Relaxed structures from a DFT study of the Σ17 (530)[001] symmetric tilt grain boundary in fcc Ir

They can include metastable forms and reference structures, such as a clean host or a free molecule. Learned potentials proposed many of the starting structures, and made any amorphous part.

One form of the boundary (Ir72), relaxed in r2SCAN:
72
Lattice="3.845 0 0 0 11.2099 0 0 0 24.521" pbc="T T T"
Ir 2.884 7.595 0.113
Ir 0.961 3.29 0.501
Ir 2.884 10.222 0.833
Ir 0.961 5.935 1.103
Ir 2.884 1.684 1.431
Ir 0.961 8.555 1.8
Ir 2.884 4.27 2.122
Ir 0.961 0.01 2.422
Ir 2.884 6.921 2.745
Ir 0.961 2.67 3.221
Ir 2.884 9.551 3.465
Ir 0.961 5.269 3.719
Ir 2.884 0.976 3.951
Ir 0.961 7.932 4.469
Ir 0.961 10.497 5.098
Ir 2.884 6.162 5.189
Ir 2.884 3.281 5.329
Ir 2.884 8.886 6.228
Ir 2.884 0.557 6.368
Ir 0.961 4.892 6.459
Ir 0.961 2.327 7.087
Ir 2.884 6.581 7.606
Ir 0.961 10.874 7.838
Ir 2.884 3.946 8.092
Ir 0.961 8.275 8.336
Ir 2.884 1.316 8.812
Ir 0.961 5.615 9.135
Ir 2.884 9.875 9.435
Ir 0.961 2.95 9.757
Ir 2.884 7.289 10.125
Ir 0.961 0.33 10.454
Ir 2.884 4.617 10.724
Ir 0.961 8.895 11.056
Ir 2.884 1.99 11.444
Ir 0.961 6.276 11.752
Ir 2.884 10.539 12.065
Ir 0.961 3.615 12.374
Ir 2.884 7.92 12.762
Ir 0.961 0.988 13.093
Ir 2.884 5.275 13.363
Ir 0.961 9.526 13.692
Ir 2.884 2.655 14.061
Ir 0.961 6.94 14.383
Ir 2.884 11.2 14.682
Ir 0.961 4.289 15.006
Ir 2.884 8.539 15.481
Ir 0.961 1.659 15.725
Ir 2.884 5.941 15.979
Ir 0.961 10.234 16.211
Ir 2.884 3.278 16.73
Ir 2.884 0.713 17.359
Ir 0.961 5.048 17.449
Ir 0.961 7.928 17.589
Ir 0.961 2.324 18.488
Ir 0.961 10.653 18.628
Ir 2.884 6.317 18.719
Ir 2.884 8.883 19.348
Ir 0.961 4.629 19.866
Ir 2.884 0.336 20.098
Ir 0.961 7.264 20.352
Ir 2.884 2.934 20.596
Ir 0.961 9.894 21.072
Ir 2.884 5.595 21.395
Ir 0.961 1.335 21.695
Ir 2.884 8.26 22.017
Ir 0.961 3.921 22.386
Ir 2.884 10.88 22.714
Ir 0.961 6.593 22.985
Ir 2.884 2.315 23.316
Ir 0.961 9.22 23.704
Ir 2.884 4.934 24.013
Ir 0.961 0.671 24.325

One form of the boundary (Ir142), relaxed in r2SCAN:
142
Lattice="7.69 0 0 3.845 11.2099 0 0 0 24.269" pbc="T T T"
Ir 2.871 7.732 0.12
Ir 6.712 7.733 0.112
Ir 4.788 3.414 0.49
Ir 8.635 3.411 0.496
Ir 6.712 10.354 0.834
Ir 10.552 10.358 0.834
Ir 4.791 6.076 1.117
Ir 8.638 6.076 1.102
Ir 2.87 1.785 1.444
Ir 6.709 1.775 1.458
Ir 4.791 8.727 1.807
Ir 8.636 8.73 1.821
Ir 2.87 4.415 2.139
Ir 6.714 4.413 2.117
Ir 0.934 0.137 2.441
Ir 4.788 0.165 2.465
Ir 2.87 7.109 2.71
Ir 6.719 7.102 2.704
Ir 0.953 2.755 3.104
Ir 4.789 2.754 3.106
Ir 6.709 9.71 3.485
Ir 10.554 9.72 3.493
Ir 4.795 5.356 3.735
Ir 8.643 5.426 3.713
Ir 2.827 1.103 4.056
Ir 6.727 1.123 4.126
Ir 4.791 8.072 4.472
Ir 8.643 8.088 4.482
Ir 6.744 3.783 4.731
Ir 2.872 3.727 4.817
Ir 4.778 10.621 5.104
Ir 8.629 10.657 5.107
Ir 2.883 6.37 5.172
Ir 6.713 6.394 5.173
Ir 0.929 2.079 5.762
Ir 6.721 8.934 6.339
Ir 10.563 8.941 6.34
Ir 3.558 1.635 6.404
Ir 5.903 2.021 6.437
Ir 4.823 4.809 6.364
Ir 8.64 4.823 6.389
Ir 2.9 6.438 7.559
Ir 6.747 6.445 7.565
Ir 4.831 10.736 7.618
Ir 8.674 10.719 7.633
Ir 2.899 3.781 7.97
Ir 6.75 3.841 8.043
Ir 4.817 8.161 8.243
Ir 8.667 8.147 8.258
Ir 2.863 1.155 8.734
Ir 6.778 1.17 8.66
Ir 4.816 5.444 9.014
Ir 8.675 5.447 9.025
Ir 6.737 9.769 9.26
Ir 10.596 9.78 9.252
Ir 0.979 2.805 9.628
Ir 4.819 2.815 9.633
Ir 2.908 7.155 10.026
Ir 6.74 7.153 10.037
Ir 0.969 0.21 10.296
Ir 4.825 0.217 10.295
Ir 2.897 4.474 10.612
Ir 6.747 4.479 10.633
Ir 4.822 8.788 10.943
Ir 8.668 8.787 10.924
Ir 2.899 1.847 11.315
Ir 6.743 1.838 11.293
Ir 4.82 6.143 11.639
Ir 8.67 6.142 11.64
Ir 6.754 10.421 11.917
Ir 10.583 10.418 11.909
Ir 4.822 3.477 12.246
Ir 8.664 3.478 12.255
Ir 2.9 7.799 12.63
Ir 6.746 7.796 12.624
Ir 0.983 0.852 12.969
Ir 4.823 0.856 12.969
Ir 2.896 5.134 13.236
Ir 6.744 5.134 13.252
Ir 4.826 9.435 13.593
Ir 8.665 9.425 13.578
Ir 6.744 2.483 13.942
Ir 2.899 2.48 13.955
Ir 4.821 6.797 14.252
Ir 8.665 6.795 14.274
Ir 6.746 11.045 14.6
Ir 10.601 11.073 14.575
Ir 4.816 4.108 14.838
Ir 8.665 4.101 14.844
Ir 6.746 8.456 15.24
Ir 10.582 8.455 15.238
Ir 0.98 1.49 15.628
Ir 4.826 1.5 15.62
Ir 2.892 5.784 15.847
Ir 6.74 5.854 15.869
Ir 8.708 10.107 16.19
Ir 4.808 10.087 16.26
Ir 2.892 3.122 16.617
Ir 6.744 3.138 16.606
Ir 4.79 7.427 16.866
Ir 8.663 7.483 16.952
Ir 2.906 0.553 17.241
Ir 6.757 0.589 17.239
Ir 4.822 4.816 17.308
Ir 8.652 4.84 17.307
Ir 10.606 9.131 17.896
Ir 0.972 2.269 18.475
Ir 4.814 2.276 18.474
Ir 2.895 6.387 18.523
Ir 6.711 6.401 18.499
Ir 7.977 9.575 18.538
Ir 5.632 9.189 18.571
Ir 4.788 4.765 19.7
Ir 8.635 4.772 19.694
Ir 2.861 0.491 19.768
Ir 6.704 0.474 19.752
Ir 8.636 7.429 20.105
Ir 4.785 7.369 20.177
Ir 6.718 3.049 20.378
Ir 2.868 3.063 20.393
Ir 4.757 10.039 20.795
Ir 8.672 10.055 20.869
Ir 6.719 5.766 21.148
Ir 2.86 5.763 21.159
Ir 0.939 1.43 21.386
Ir 4.798 1.441 21.395
Ir 6.716 8.395 21.767
Ir 10.556 8.405 21.763
Ir 4.795 4.057 22.172
Ir 8.627 4.055 22.16
Ir 6.71 10.993 22.43
Ir 10.566 11 22.431
Ir 8.638 6.736 22.747
Ir 4.788 6.731 22.767
Ir 2.867 2.423 23.058
Ir 6.713 2.422 23.078
Ir 4.792 9.372 23.428
Ir 8.636 9.363 23.45
Ir 2.865 5.068 23.775
Ir 6.715 5.067 23.773
Ir 0.952 0.792 24.044
Ir 4.781 0.789 24.052

One form of the boundary (Ir142), relaxed in r2SCAN:
142
Lattice="7.69 0 0 3.845 11.2099 0 0 0 24.269" pbc="T T T"
Ir 4.829 6.396 0.146
Ir 8.658 6.399 0.139
Ir 2.894 2.13 0.484
Ir 6.743 2.131 0.475
Ir 4.822 9.022 0.854
Ir 8.666 9.019 0.859
Ir 2.903 4.756 1.198
Ir 6.743 4.752 1.197
Ir 0.974 0.474 1.481
Ir 4.817 0.474 1.466
Ir 2.901 7.383 1.822
Ir 6.741 7.392 1.808
Ir 4.819 3.128 2.184
Ir 8.664 3.125 2.171
Ir 6.74 10.023 2.503
Ir 10.586 10.021 2.481
Ir 8.676 5.744 2.804
Ir 4.822 5.773 2.829
Ir 2.895 1.507 3.073
Ir 6.736 1.5 3.067
Ir 4.821 8.361 3.47
Ir 8.658 8.363 3.467
Ir 6.746 4.108 3.849
Ir 2.901 4.118 3.856
Ir 4.815 10.964 4.099
Ir 8.657 11.034 4.076
Ir 6.783 6.71 4.42
Ir 2.883 6.73 4.489
Ir 0.975 2.47 4.835
Ir 4.813 2.486 4.846
Ir 10.557 9.39 5.095
Ir 6.739 9.335 5.18
Ir 2.883 0.768 5.536
Ir 6.742 0.792 5.537
Ir 8.677 5.018 5.468
Ir 4.826 5.054 5.47
Ir 8.68 7.687 6.124
Ir 2.893 3.336 6.706
Ir 6.736 3.329 6.705
Ir 4.789 10.416 6.728
Ir 6.052 7.243 6.768
Ir 3.707 7.624 6.799
Ir 8.662 10.43 6.752
Ir 2.87 0.831 7.923
Ir 6.712 0.838 7.93
Ir 4.786 5.112 7.997
Ir 8.63 5.126 7.982
Ir 6.714 9.384 8.333
Ir 10.554 9.444 8.406
Ir 4.792 2.54 8.622
Ir 0.952 2.553 8.608
Ir 2.836 6.773 9.024
Ir 6.752 6.758 9.096
Ir 4.799 11.046 9.378
Ir 8.63 11.05 9.389
Ir 2.864 4.172 9.616
Ir 6.723 4.161 9.624
Ir 4.795 8.418 9.996
Ir 8.635 8.407 9.992
Ir 2.861 1.547 10.39
Ir 6.72 1.545 10.401
Ir 4.79 5.819 10.659
Ir 8.645 5.813 10.66
Ir 6.717 10.076 10.976
Ir 10.558 10.081 10.997
Ir 4.791 3.179 11.288
Ir 8.638 3.181 11.307
Ir 2.872 7.441 11.656
Ir 6.716 7.449 11.678
Ir 0.949 0.535 12.003
Ir 4.789 0.534 12.004
Ir 2.877 4.811 12.273
Ir 6.706 4.814 12.281
Ir 4.792 9.079 12.61
Ir 8.64 9.08 12.618
Ir 2.869 2.191 12.994
Ir 6.713 2.188 12.988
Ir 4.792 6.458 13.332
Ir 8.632 6.454 13.332
Ir 6.718 10.736 13.6
Ir 10.561 10.736 13.616
Ir 4.794 3.818 13.942
Ir 8.634 3.827 13.956
Ir 2.871 8.085 14.305
Ir 6.716 8.082 14.319
Ir 0.949 1.189 14.616
Ir 4.795 1.187 14.638
Ir 2.859 5.466 14.939
Ir 6.713 5.437 14.963
Ir 4.799 9.71 15.202
Ir 8.64 9.703 15.208
Ir 2.877 2.847 15.602
Ir 6.713 2.849 15.604
Ir 4.789 7.102 15.983
Ir 8.634 7.092 15.991
Ir 2.878 0.176 16.211
Ir 6.72 0.246 16.233
Ir 4.752 4.5 16.554
Ir 8.652 4.48 16.623
Ir 6.722 8.724 16.98
Ir 10.56 8.74 16.97
Ir 0.978 1.82 17.23
Ir 4.796 1.875 17.315
Ir 2.858 6.192 17.603
Ir 6.709 6.156 17.605
Ir 4.793 10.418 17.672
Ir 8.652 10.442 17.671
Ir 2.854 3.523 18.259
Ir 4.799 7.881 18.84
Ir 8.642 7.874 18.84
Ir 2.873 0.78 18.887
Ir 6.746 0.794 18.862
Ir 7.828 3.586 18.934
Ir 5.483 3.967 18.903
Ir 2.905 6.084 20.116
Ir 6.748 6.098 20.131
Ir 4.823 10.372 20.064
Ir 8.665 10.379 20.058
Ir 0.981 1.766 20.54
Ir 4.821 1.826 20.468
Ir 10.583 8.657 20.742
Ir 6.743 8.67 20.757
Ir 8.699 4.437 21.159
Ir 4.783 4.452 21.231
Ir 2.905 0.16 21.523
Ir 6.736 0.163 21.512
Ir 4.812 7.049 21.759
Ir 8.671 7.038 21.75
Ir 2.9 2.803 22.126
Ir 6.74 2.792 22.13
Ir 4.815 9.665 22.536
Ir 8.674 9.663 22.524
Ir 2.89 5.397 22.794
Ir 6.745 5.391 22.794
Ir 0.977 1.129 23.131
Ir 4.818 1.134 23.111
Ir 2.897 8.029 23.442
Ir 6.744 8.031 23.422
Ir 4.819 3.761 23.813
Ir 8.663 3.769 23.791
Ir 6.746 10.676 24.139
Ir 10.586 10.675 24.137

One form of the boundary (Ir74), relaxed in r2SCAN:
74
Lattice="3.845 0 0 0 11.2099 0 0 0 25.2041" pbc="T T T"
Ir 2.884 6.447 0.074
Ir 0.961 2.149 0.483
Ir 2.884 9.078 0.692
Ir 0.961 4.782 1.093
Ir 2.884 0.516 1.43
Ir 0.961 7.44 1.671
Ir 2.884 3.139 2.126
Ir 0.961 10.083 2.394
Ir 2.884 5.768 2.715
Ir 0.961 1.524 3.119
Ir 2.884 8.438 3.267
Ir 0.961 4.115 3.756
Ir 2.884 11.074 4.076
Ir 0.961 6.741 4.276
Ir 2.884 2.48 4.824
Ir 0.961 9.445 5.047
Ir 2.884 5.026 5.459
Ir 0.961 0.792 5.674
Ir 2.884 7.73 5.697
Ir 0.961 6.231 6.883
Ir 2.884 10.251 6.895
Ir 0.961 3.414 7.04
Ir 0.961 0.774 8.11
Ir 2.884 7.723 8.08
Ir 2.884 5.034 8.316
Ir 0.961 9.428 8.739
Ir 2.884 2.466 8.935
Ir 0.961 6.725 9.498
Ir 2.884 11.062 9.707
Ir 0.961 4.092 9.998
Ir 2.884 8.433 10.51
Ir 0.961 1.504 10.67
Ir 2.884 5.753 11.062
Ir 0.961 10.07 11.389
Ir 2.884 3.121 11.645
Ir 0.961 7.421 12.097
Ir 2.884 0.497 12.354
Ir 0.961 4.763 12.676
Ir 2.884 9.061 13.085
Ir 0.961 2.132 13.294
Ir 2.884 6.428 13.695
Ir 0.961 10.694 14.032
Ir 2.884 3.77 14.273
Ir 0.961 8.071 14.728
Ir 2.884 1.127 14.996
Ir 0.961 5.442 15.317
Ir 2.884 9.686 15.721
Ir 0.961 2.772 15.869
Ir 2.884 7.095 16.358
Ir 0.961 0.136 16.678
Ir 2.884 4.469 16.878
Ir 0.961 8.73 17.426
Ir 2.884 1.765 17.649
Ir 0.961 6.184 18.061
Ir 0.961 3.48 18.3
Ir 2.884 10.418 18.276
Ir 0.961 0.959 19.498
Ir 2.884 4.979 19.486
Ir 2.884 7.796 19.642
Ir 0.961 3.487 20.682
Ir 2.884 10.436 20.712
Ir 0.961 6.176 20.918
Ir 2.884 1.782 21.341
Ir 0.961 8.744 21.537
Ir 2.884 4.485 22.101
Ir 0.961 0.148 22.309
Ir 2.884 7.118 22.6
Ir 0.961 2.777 23.112
Ir 2.884 9.706 23.272
Ir 0.961 5.457 23.664
Ir 2.884 1.14 23.991
Ir 0.961 8.088 24.247
Ir 2.884 3.789 24.699
Ir 0.961 10.713 24.956

One form of the boundary (Ir140), relaxed in r2SCAN:
140
Lattice="7.69 0 0 0 11.2099 0 0 0 23.9411" pbc="T T T"
Ir 3.855 4.289 0.268
Ir 7.68 4.289 0.268
Ir 1.922 0 0.644
Ir 5.767 0 0.644
Ir 3.855 6.921 1.02
Ir 7.68 6.921 1.02
Ir 1.922 2.643 1.302
Ir 5.767 2.646 1.306
Ir 0.002 9.572 1.591
Ir 3.843 9.572 1.591
Ir 1.922 5.284 1.954
Ir 5.767 5.275 1.953
Ir 0.009 0.988 2.324
Ir 3.836 0.988 2.324
Ir 1.922 7.931 2.638
Ir 5.767 7.917 2.611
Ir 3.854 3.656 2.914
Ir 7.681 3.656 2.914
Ir 1.922 10.528 3.281
Ir 5.767 10.555 3.255
Ir 0.005 6.249 3.63
Ir 3.84 6.249 3.63
Ir 1.922 1.982 3.941
Ir 5.767 1.971 3.94
Ir 0.002 8.94 4.218
Ir 3.843 8.94 4.218
Ir 1.922 4.622 4.636
Ir 5.767 4.63 4.643
Ir 0.007 0.344 4.953
Ir 3.838 0.344 4.953
Ir 1.922 7.163 5.272
Ir 5.767 7.187 5.264
Ir 0 2.962 5.433
Ir 3.845 2.962 5.433
Ir 5.767 9.904 5.816
Ir 1.922 1.272 6.601
Ir 0 5.519 6.629
Ir 3.845 5.519 6.629
Ir 0 8.267 6.629
Ir 3.845 8.267 6.629
Ir 5.767 1.272 6.657
Ir 1.922 9.904 7.443
Ir 0 2.962 7.826
Ir 3.845 2.962 7.826
Ir 1.922 7.187 7.994
Ir 5.767 7.163 7.986
Ir 3.852 0.344 8.306
Ir 7.683 0.344 8.306
Ir 1.922 4.63 8.616
Ir 5.767 4.622 8.622
Ir 3.847 8.94 9.041
Ir 7.688 8.94 9.041
Ir 1.922 1.971 9.319
Ir 5.767 1.982 9.318
Ir 3.85 6.249 9.629
Ir 7.685 6.249 9.629
Ir 5.767 10.528 9.978
Ir 1.922 10.555 10.004
Ir 0.009 3.656 10.345
Ir 3.836 3.656 10.345
Ir 1.922 7.917 10.647
Ir 5.767 7.931 10.621
Ir 3.854 0.988 10.935
Ir 7.681 0.988 10.935
Ir 1.922 5.275 11.306
Ir 5.767 5.284 11.305
Ir 3.847 9.572 11.668
Ir 7.688 9.572 11.668
Ir 1.922 2.646 11.952
Ir 5.767 2.643 11.957
Ir 0.01 6.921 12.238
Ir 3.835 6.921 12.238
Ir 1.922 0 12.615
Ir 5.767 0 12.615
Ir 0.01 4.289 12.991
Ir 3.835 4.289 12.991
Ir 1.922 8.564 13.277
Ir 5.767 8.567 13.272
Ir 3.847 1.637 13.561
Ir 7.688 1.637 13.561
Ir 1.922 5.935 13.923
Ir 5.767 5.926 13.924
Ir 3.854 10.222 14.294
Ir 7.681 10.222 14.294
Ir 1.922 3.293 14.582
Ir 5.767 3.279 14.609
Ir 0.009 7.554 14.885
Ir 3.836 7.554 14.885
Ir 1.922 0.655 15.226
Ir 5.767 0.682 15.251
Ir 3.85 4.961 15.6
Ir 7.685 4.961 15.6
Ir 1.922 9.239 15.91
Ir 5.767 9.228 15.911
Ir 3.847 2.27 16.188
Ir 7.688 2.27 16.188
Ir 1.922 6.58 16.613
Ir 5.767 6.588 16.607
Ir 3.852 10.866 16.923
Ir 7.683 10.866 16.923
Ir 1.922 4.023 17.235
Ir 5.767 4.047 17.243
Ir 0 8.248 17.403
Ir 3.845 8.248 17.403
Ir 1.922 1.306 17.786
Ir 0 2.942 18.6
Ir 3.845 2.942 18.6
Ir 0 5.691 18.6
Ir 3.845 5.691 18.6
Ir 1.922 9.938 18.628
Ir 5.767 9.938 18.572
Ir 5.767 1.306 19.413
Ir 0 8.248 19.797
Ir 3.845 8.248 19.797
Ir 1.922 4.047 19.957
Ir 5.767 4.023 19.965
Ir 0.007 10.866 20.277
Ir 3.838 10.866 20.277
Ir 1.922 6.588 20.593
Ir 5.767 6.58 20.586
Ir 0.002 2.27 21.012
Ir 3.843 2.27 21.012
Ir 1.922 9.228 21.288
Ir 5.767 9.239 21.289
Ir 0.005 4.961 21.599
Ir 3.84 4.961 21.599
Ir 1.922 0.682 21.948
Ir 5.767 0.655 21.974
Ir 3.854 7.554 22.315
Ir 7.681 7.554 22.315
Ir 1.922 3.279 22.591
Ir 5.767 3.293 22.618
Ir 0.009 10.222 22.905
Ir 3.836 10.222 22.905
Ir 1.922 5.926 23.276
Ir 5.767 5.935 23.276
Ir 0.002 1.637 23.639
Ir 3.843 1.637 23.639
Ir 1.922 8.567 23.927
Ir 5.767 8.564 23.923

The cleaved cell (Ir72), relaxed in r2SCAN:
72
Lattice="3.845 0 0 0 11.2099 0 0 0 37.521" pbc="T T F"
Ir 2.885 0.044 7.036
Ir 0.963 4.335 7.356
Ir 2.885 8.658 7.66
Ir 0.963 1.709 7.906
Ir 2.885 5.994 8.213
Ir 0.963 10.255 8.458
Ir 2.885 3.335 8.779
Ir 0.963 7.63 9.124
Ir 2.885 0.742 9.511
Ir 0.963 5.051 9.834
Ir 2.885 9.324 10.185
Ir 0.963 2.403 10.513
Ir 2.885 6.687 10.838
Ir 0.963 10.962 11.158
Ir 2.885 4.03 11.452
Ir 0.963 8.307 11.792
Ir 2.885 1.385 12.13
Ir 0.963 5.67 12.468
Ir 2.885 9.951 12.784
Ir 0.963 3.025 13.115
Ir 2.885 7.321 13.458
Ir 0.963 0.397 13.785
Ir 2.885 4.674 14.085
Ir 0.963 8.963 14.409
Ir 2.885 2.046 14.789
Ir 0.963 6.331 15.12
Ir 2.885 10.606 15.445
Ir 0.963 3.689 15.734
Ir 2.885 7.984 16.084
Ir 0.963 1.045 16.429
Ir 2.885 5.344 16.719
Ir 0.963 9.595 17.056
Ir 2.885 2.72 17.409
Ir 0.963 7.011 17.743
Ir 2.885 0.064 18.061
Ir 0.963 4.359 18.366
Ir 2.885 8.61 18.839
Ir 0.963 1.724 19.078
Ir 2.885 6.005 19.332
Ir 0.963 10.293 19.586
Ir 2.885 3.348 20.072
Ir 2.885 0.782 20.714
Ir 0.963 5.12 20.81
Ir 0.963 7.979 20.945
Ir 0.963 2.402 21.815
Ir 0.963 10.754 21.998
Ir 2.885 6.387 22.066
Ir 2.885 8.952 22.695
Ir 0.963 4.673 23.225
Ir 2.885 0.379 23.491
Ir 0.963 7.317 23.706
Ir 2.885 2.991 23.979
Ir 0.963 9.943 24.422
Ir 2.885 5.649 24.748
Ir 0.963 1.388 25.06
Ir 2.885 8.309 25.39
Ir 0.963 3.975 25.743
Ir 2.885 10.934 26.094
Ir 0.963 6.657 26.338
Ir 2.885 2.389 26.69
Ir 0.963 9.307 27.034
Ir 2.885 5.011 27.327
Ir 0.963 0.75 27.67
Ir 2.885 7.648 27.99
Ir 0.963 3.327 28.444
Ir 2.885 10.229 28.748
Ir 0.963 5.957 29.045
Ir 2.885 1.69 29.297
Ir 0.963 8.605 29.626
Ir 2.885 4.372 29.864
Ir 0.963 0.042 30.152
Ir 2.885 6.964 30.485

The cleaved cell (Ir72), relaxed in r2SCAN:
72
Lattice="3.845 0 0 0 11.2099 0 0 0 37.521" pbc="T T F"
Ir 2.885 5.919 7.039
Ir 0.963 10.205 7.36
Ir 2.885 3.324 7.661
Ir 0.963 7.579 7.91
Ir 2.885 0.655 8.217
Ir 0.963 4.92 8.464
Ir 2.885 9.206 8.785
Ir 0.963 2.294 9.123
Ir 2.885 6.611 9.526
Ir 0.963 10.924 9.841
Ir 2.885 3.986 10.188
Ir 0.963 8.275 10.508
Ir 2.885 1.351 10.839
Ir 0.963 5.625 11.172
Ir 2.885 9.903 11.458
Ir 0.963 2.963 11.79
Ir 2.885 7.262 12.139
Ir 0.963 0.33 12.47
Ir 2.885 4.608 12.778
Ir 0.963 8.899 13.103
Ir 2.885 1.984 13.459
Ir 0.963 6.269 13.798
Ir 2.885 10.543 14.107
Ir 0.963 3.622 14.415
Ir 2.885 7.917 14.78
Ir 0.963 0.987 15.134
Ir 2.885 5.277 15.42
Ir 0.963 9.53 15.737
Ir 2.885 2.657 16.092
Ir 0.963 6.943 16.418
Ir 2.885 11.207 16.726
Ir 0.963 4.293 17.049
Ir 2.885 8.545 17.509
Ir 0.963 1.665 17.77
Ir 2.885 5.951 18.03
Ir 0.963 10.236 18.255
Ir 2.885 3.276 18.791
Ir 2.885 0.707 19.392
Ir 0.963 5.06 19.49
Ir 0.963 7.947 19.65
Ir 0.963 2.303 20.562
Ir 0.963 10.648 20.669
Ir 2.885 6.324 20.766
Ir 2.885 8.895 21.404
Ir 0.963 4.645 21.905
Ir 2.885 0.363 22.121
Ir 0.963 7.274 22.395
Ir 2.885 2.958 22.65
Ir 0.963 9.906 23.121
Ir 2.885 5.611 23.444
Ir 0.963 1.35 23.732
Ir 2.885 8.272 24.075
Ir 0.963 3.932 24.419
Ir 2.885 10.889 24.753
Ir 0.963 6.595 25.047
Ir 2.885 2.324 25.394
Ir 0.963 9.233 25.746
Ir 2.885 4.954 26.061
Ir 0.963 0.689 26.344
Ir 2.885 7.626 26.687
Ir 0.963 3.337 27.039
Ir 2.885 10.25 27.344
Ir 0.963 5.984 27.683
Ir 2.885 1.675 27.993
Ir 0.963 8.562 28.419
Ir 2.885 4.266 28.735
Ir 0.963 11.2 29.046
Ir 2.885 6.929 29.306
Ir 0.963 2.637 29.623
Ir 2.885 9.595 29.864
Ir 0.963 5.266 30.162
Ir 2.885 0.979 30.482
